Relaxed structures from a DFT study of HNMe2 adsorbed on bare Ta(110)

They can include metastable forms and reference structures, such as a clean host or a free molecule. Learned potentials proposed many of the starting structures, and made any amorphous part.

A slab (C2H7NTa64), relaxed in r2SCAN+rVV10 with the first 32 atoms held:
74
Lattice="11.4097 0 0 -3.8032 10.7572 0 0 0 28" pbc="T T F"
Ta 0.951 1.345 5
Ta 3.803 1.345 5
Ta 6.656 1.345 5
Ta 9.508 1.345 5
Ta 0 4.034 5
Ta 2.852 4.034 5
Ta 5.705 4.034 5
Ta 8.557 4.034 5
Ta -0.951 6.723 5
Ta 1.902 6.723 5
Ta 4.754 6.723 5
Ta 7.606 6.723 5
Ta -1.902 9.412 5
Ta 0.951 9.412 5
Ta 3.803 9.412 5
Ta 6.656 9.412 5
Ta 0 0 7.329
Ta 2.852 0 7.329
Ta 5.705 0 7.329
Ta 8.557 0 7.329
Ta -0.951 2.689 7.329
Ta 1.902 2.689 7.329
Ta 4.754 2.689 7.329
Ta 7.606 2.689 7.329
Ta -1.902 5.379 7.329
Ta 0.951 5.379 7.329
Ta 3.803 5.379 7.329
Ta 6.656 5.379 7.329
Ta -2.852 8.068 7.329
Ta 0 8.068 7.329
Ta 2.852 8.068 7.329
Ta 5.705 8.068 7.329
Ta 0.953 1.346 9.641
Ta 3.8 1.341 9.642
Ta 9.509 1.344 9.649
Ta 0 4.032 9.643
Ta 5.699 4.037 9.65
Ta 1.907 6.719 9.649
Ta 7.609 6.727 9.643
Ta -1.903 9.413 9.648
Ta 3.807 9.416 9.64
Ta 6.654 9.411 9.641
Ta 6.65 1.35 9.653
Ta 2.858 4.037 9.668
Ta 8.55 4.037 9.654
Ta -0.943 6.72 9.656
Ta 4.752 6.719 9.669
Ta 0.956 9.406 9.654
Ta 0 0.001 11.879
Ta 5.706 0 11.893
Ta -0.947 2.691 11.892
Ta 1.917 2.693 11.859
Ta 4.756 2.684 11.866
Ta 7.633 2.67 11.891
Ta -1.901 5.376 11.891
Ta 0.951 5.383 11.866
Ta 6.65 5.381 11.862
Ta -0.022 8.085 11.896
Ta 2.851 8.071 11.86
Ta 5.694 8.062 11.863
Ta 8.554 8.069 11.895
Ta -0.951 10.755 11.895
Ta 4.755 10.753 11.895
Ta 3.804 5.373 12.187
N 3.792 5.478 14.497
H 3.75 6.496 14.579
H 1.697 5.346 14.762
H 5.887 5.558 14.76
H 2.593 3.847 15.067
H 5.154 3.969 15.05
C 2.608 4.929 15.195
C 5.026 5.042 15.189
H 2.646 5.175 16.262
H 4.964 5.269 16.258

A slab (C2H7NTa64), relaxed in r2SCAN+rVV10 with the first 32 atoms held:
74
Lattice="11.4097 0 0 -3.8032 10.7572 0 0 0 28" pbc="T T F"
Ta 0.951 1.345 5
Ta 3.803 1.345 5
Ta 6.656 1.345 5
Ta 9.508 1.345 5
Ta 0 4.034 5
Ta 2.852 4.034 5
Ta 5.705 4.034 5
Ta 8.557 4.034 5
Ta -0.951 6.723 5
Ta 1.902 6.723 5
Ta 4.754 6.723 5
Ta 7.606 6.723 5
Ta -1.902 9.412 5
Ta 0.951 9.412 5
Ta 3.803 9.412 5
Ta 6.656 9.412 5
Ta 0 0 7.329
Ta 2.852 0 7.329
Ta 5.705 0 7.329
Ta 8.557 0 7.329
Ta -0.951 2.689 7.329
Ta 1.902 2.689 7.329
Ta 4.754 2.689 7.329
Ta 7.606 2.689 7.329
Ta -1.902 5.379 7.329
Ta 0.951 5.379 7.329
Ta 3.803 5.379 7.329
Ta 6.656 5.379 7.329
Ta -2.852 8.068 7.329
Ta 0 8.068 7.329
Ta 2.852 8.068 7.329
Ta 5.705 8.068 7.329
Ta 0.952 1.347 9.641
Ta 3.8 1.342 9.643
Ta 9.509 1.344 9.649
Ta -0.002 4.03 9.64
Ta 5.7 4.039 9.65
Ta 1.908 6.72 9.649
Ta 7.609 6.728 9.642
Ta -1.902 9.414 9.648
Ta 3.805 9.414 9.643
Ta 6.655 9.411 9.641
Ta 6.65 1.351 9.654
Ta 2.856 4.038 9.668
Ta 8.55 4.037 9.653
Ta -0.943 6.72 9.653
Ta 4.753 6.718 9.668
Ta 0.957 9.407 9.656
Ta -0.001 0 11.879
Ta 2.85 0.003 11.894
Ta 5.707 0.001 11.891
Ta -0.947 2.689 11.895
Ta 1.903 2.702 11.864
Ta 4.75 2.695 11.863
Ta 7.633 2.671 11.891
Ta -1.901 5.377 11.893
Ta 0.947 5.379 11.86
Ta 6.66 5.379 11.866
Ta -2.85 8.069 11.895
Ta -0.023 8.083 11.896
Ta 2.848 8.068 11.866
Ta 5.707 8.052 11.859
Ta 4.753 10.754 11.892
Ta 3.808 5.381 12.187
N 3.702 5.365 14.496
H 2.728 5.066 14.579
H 4.325 3.362 14.759
H 3.126 7.383 14.761
H 5.578 4.584 15.052
H 4.841 7.042 15.06
C 4.524 4.346 15.189
C 3.827 6.665 15.192
H 4.287 4.329 16.258
H 3.613 6.548 16.26

A slab (C2H7NTa64), relaxed in r2SCAN+rVV10 with the first 32 atoms held:
74
Lattice="11.4097 0 0 -3.8032 10.7572 0 0 0 28" pbc="T T F"
Ta 0.951 1.345 5
Ta 3.803 1.345 5
Ta 6.656 1.345 5
Ta 9.508 1.345 5
Ta 0 4.034 5
Ta 2.852 4.034 5
Ta 5.705 4.034 5
Ta 8.557 4.034 5
Ta -0.951 6.723 5
Ta 1.902 6.723 5
Ta 4.754 6.723 5
Ta 7.606 6.723 5
Ta -1.902 9.412 5
Ta 0.951 9.412 5
Ta 3.803 9.412 5
Ta 6.656 9.412 5
Ta 0 0 7.329
Ta 2.852 0 7.329
Ta 5.705 0 7.329
Ta 8.557 0 7.329
Ta -0.951 2.689 7.329
Ta 1.902 2.689 7.329
Ta 4.754 2.689 7.329
Ta 7.606 2.689 7.329
Ta -1.902 5.379 7.329
Ta 0.951 5.379 7.329
Ta 3.803 5.379 7.329
Ta 6.656 5.379 7.329
Ta -2.852 8.068 7.329
Ta 0 8.068 7.329
Ta 2.852 8.068 7.329
Ta 5.705 8.068 7.329
Ta 0.952 1.346 9.641
Ta 3.8 1.341 9.642
Ta 9.509 1.344 9.649
Ta -0.001 4.032 9.643
Ta 5.698 4.037 9.649
Ta 1.907 6.719 9.649
Ta 7.608 6.728 9.642
Ta -1.904 9.413 9.648
Ta 3.807 9.416 9.64
Ta 6.654 9.411 9.642
Ta 6.65 1.351 9.653
Ta 2.857 4.037 9.668
Ta 8.55 4.037 9.654
Ta -0.944 6.72 9.655
Ta 4.752 6.719 9.669
Ta 0.956 9.407 9.653
Ta 0 0.001 11.879
Ta 5.706 0.001 11.893
Ta -0.948 2.691 11.892
Ta 1.916 2.693 11.86
Ta 4.755 2.686 11.866
Ta 7.632 2.67 11.891
Ta -1.902 5.377 11.891
Ta 0.949 5.383 11.866
Ta 6.648 5.382 11.861
Ta -0.024 8.086 11.895
Ta 2.851 8.072 11.859
Ta 5.693 8.061 11.866
Ta 8.553 8.07 11.895
Ta -0.952 10.755 11.895
Ta 4.755 10.753 11.895
Ta 3.802 5.374 12.188
N 3.768 5.475 14.497
H 3.823 6.492 14.583
H 1.669 5.546 14.737
H 5.859 5.357 14.79
H 4.977 3.84 15.05
H 2.411 3.963 15.042
C 4.947 4.919 15.2
C 2.529 5.038 15.177
H 2.577 5.273 16.246
H 4.888 5.139 16.271

A slab (C2H7NTa64), relaxed in r2SCAN+rVV10 with the first 32 atoms held:
74
Lattice="11.4097 0 0 -3.8032 10.7572 0 0 0 28" pbc="T T F"
Ta 0.951 1.345 5
Ta 3.803 1.345 5
Ta 6.656 1.345 5
Ta 9.508 1.345 5
Ta 0 4.034 5
Ta 2.852 4.034 5
Ta 5.705 4.034 5
Ta 8.557 4.034 5
Ta -0.951 6.723 5
Ta 1.902 6.723 5
Ta 4.754 6.723 5
Ta 7.606 6.723 5
Ta -1.902 9.412 5
Ta 0.951 9.412 5
Ta 3.803 9.412 5
Ta 6.656 9.412 5
Ta 0 0 7.329
Ta 2.852 0 7.329
Ta 5.705 0 7.329
Ta 8.557 0 7.329
Ta -0.951 2.689 7.329
Ta 1.902 2.689 7.329
Ta 4.754 2.689 7.329
Ta 7.606 2.689 7.329
Ta -1.902 5.379 7.329
Ta 0.951 5.379 7.329
Ta 3.803 5.379 7.329
Ta 6.656 5.379 7.329
Ta -2.852 8.068 7.329
Ta 0 8.068 7.329
Ta 2.852 8.068 7.329
Ta 5.705 8.068 7.329
Ta 0.953 1.342 9.648
Ta 3.801 1.345 9.647
Ta 0 4.033 9.649
Ta 2.852 4.03 9.648
Ta -0.949 6.723 9.644
Ta 4.758 6.725 9.648
Ta 7.605 6.726 9.647
Ta -1.901 9.412 9.642
Ta 0.952 9.411 9.644
Ta 3.804 9.413 9.649
Ta 6.66 9.411 9.648
Ta 6.66 1.343 9.658
Ta 9.509 1.344 9.652
Ta 5.697 4.039 9.667
Ta 8.56 4.03 9.658
Ta 1.902 6.723 9.651
Ta 2.853 0.002 11.88
Ta -0.943 2.677 11.892
Ta 1.909 2.69 11.887
Ta 4.725 2.692 11.906
Ta 7.636 2.669 11.885
Ta -1.875 5.374 11.882
Ta 0.939 5.377 11.891
Ta 3.78 5.395 11.874
Ta 6.644 5.405 11.906
Ta 0.003 8.066 11.886
Ta 2.851 8.079 11.891
Ta 5.707 8.061 11.887
Ta 8.555 8.067 11.88
Ta -3.791 10.748 11.888
Ta 1.915 10.733 11.882
Ta 4.769 10.754 11.892
H 5.617 2.623 14.094
H 7.015 4.6 14.1
H 4.628 4.8 14.976
C 5.271 2.879 15.154
C 6.654 4.835 15.159
H 4.253 2.517 15.273
H 6.654 5.916 15.282
N 5.371 4.274 15.426
H 5.948 2.304 15.791
H 7.419 4.387 15.797

A slab (C2H7NTa64), relaxed in rev-vdW-DF2 with the first 32 atoms held:
74
Lattice="11.4314 0 0 -3.8105 10.7776 0 0 0 28.0532" pbc="T T F"
Ta 0.953 1.348 5.01
Ta 3.81 1.348 5.01
Ta 6.669 1.348 5.01
Ta 9.526 1.348 5.01
Ta 0 4.042 5.01
Ta 2.857 4.042 5.01
Ta 5.716 4.042 5.01
Ta 8.573 4.042 5.01
Ta -0.953 6.736 5.01
Ta 1.906 6.736 5.01
Ta 4.763 6.736 5.01
Ta 7.621 6.736 5.01
Ta -1.906 9.43 5.01
Ta 0.953 9.43 5.01
Ta 3.81 9.43 5.01
Ta 6.669 9.43 5.01
Ta 0 0 7.343
Ta 2.857 0 7.343
Ta 5.716 0 7.343
Ta 8.573 0 7.343
Ta -0.953 2.694 7.343
Ta 1.906 2.694 7.343
Ta 4.763 2.694 7.343
Ta 7.621 2.694 7.343
Ta -1.906 5.389 7.343
Ta 0.953 5.389 7.343
Ta 3.81 5.389 7.343
Ta 6.669 5.389 7.343
Ta -2.857 8.083 7.343
Ta 0 8.083 7.343
Ta 2.857 8.083 7.343
Ta 5.716 8.083 7.343
Ta 0.954 1.348 9.659
Ta 3.809 1.345 9.662
Ta 9.526 1.347 9.668
Ta 6.663 1.353 9.67
Ta 0 4.041 9.662
Ta 2.864 4.047 9.681
Ta 5.706 4.046 9.671
Ta 8.566 4.045 9.671
Ta -0.944 6.733 9.673
Ta 1.914 6.73 9.67
Ta 4.759 6.729 9.682
Ta 7.622 6.738 9.662
Ta -1.906 9.43 9.667
Ta 0.958 9.424 9.671
Ta 3.812 9.432 9.66
Ta 6.667 9.429 9.66
Ta 0 0.001 11.895
Ta 5.717 0 11.908
Ta -0.951 2.695 11.908
Ta 1.921 2.701 11.876
Ta 4.764 2.687 11.891
Ta 7.64 2.68 11.908
Ta -1.904 5.387 11.906
Ta 0.95 5.392 11.886
Ta 6.668 5.392 11.883
Ta -0.016 8.096 11.912
Ta 2.857 8.089 11.885
Ta 5.704 8.075 11.881
Ta 8.571 8.085 11.91
Ta -0.953 10.775 11.911
Ta 4.764 10.776 11.911
Ta 3.812 5.38 12.171
N 3.797 5.498 14.509
H 3.765 6.528 14.578
H 1.691 5.399 14.769
H 5.904 5.56 14.769
H 2.57 3.875 15.075
H 5.149 3.968 15.066
C 2.602 4.965 15.207
C 5.03 5.051 15.203
H 2.64 5.208 16.283
H 4.971 5.283 16.281

A slab (C2H7NTa64), relaxed in vdW-DF2 with the first 32 atoms held:
74
Lattice="11.7143 0 0 -3.9048 11.0444 0 0 0 28.7476" pbc="T T F"
Ta 0.976 1.381 5.134
Ta 3.905 1.381 5.134
Ta 6.834 1.381 5.134
Ta 9.762 1.381 5.134
Ta 0 4.142 5.134
Ta 2.928 4.142 5.134
Ta 5.857 4.142 5.134
Ta 8.786 4.142 5.134
Ta -0.976 6.902 5.134
Ta 1.953 6.902 5.134
Ta 4.881 6.902 5.134
Ta 7.809 6.902 5.134
Ta -1.953 9.663 5.134
Ta 0.976 9.663 5.134
Ta 3.905 9.663 5.134
Ta 6.834 9.663 5.134
Ta 0 0 7.525
Ta 2.928 0 7.525
Ta 5.857 0 7.525
Ta 8.786 0 7.525
Ta -0.976 2.761 7.525
Ta 1.953 2.761 7.525
Ta 4.881 2.761 7.525
Ta 7.809 2.761 7.525
Ta -1.953 5.523 7.525
Ta 0.976 5.523 7.525
Ta 3.905 5.523 7.525
Ta 6.834 5.523 7.525
Ta -2.928 8.283 7.525
Ta 0 8.283 7.525
Ta 2.928 8.283 7.525
Ta 5.857 8.283 7.525
Ta 0.977 1.381 9.898
Ta 3.903 1.379 9.9
Ta 6.827 1.386 9.91
Ta 9.761 1.381 9.906
Ta 0.001 4.14 9.898
Ta 2.936 4.148 9.922
Ta 5.847 4.146 9.907
Ta 8.779 4.145 9.91
Ta -0.969 6.899 9.911
Ta 1.961 6.897 9.906
Ta 4.875 6.894 9.925
Ta 7.81 6.906 9.898
Ta -1.953 9.664 9.906
Ta 0.982 9.658 9.91
Ta 3.907 9.665 9.899
Ta 6.833 9.664 9.899
Ta 0 0.001 12.184
Ta 8.786 0 12.201
Ta 7.83 2.746 12.196
Ta -0.976 2.761 12.197
Ta 1.969 2.77 12.166
Ta 4.879 2.757 12.179
Ta -1.952 5.52 12.197
Ta 0.973 5.524 12.168
Ta 6.831 5.527 12.165
Ta -2.93 8.285 12.199
Ta -0.017 8.297 12.2
Ta 2.929 8.286 12.172
Ta 5.845 8.275 12.17
Ta -0.977 11.04 12.2
Ta 1.953 11.043 12.198
Ta 3.904 5.511 12.488
N 3.887 5.65 14.923
H 3.775 6.665 14.998
H 1.791 5.384 15.212
H 5.99 5.863 15.189
H 2.776 3.944 15.528
H 5.359 4.238 15.52
C 2.724 5.026 15.646
C 5.167 5.304 15.634
H 2.752 5.282 16.71
H 5.093 5.552 16.698
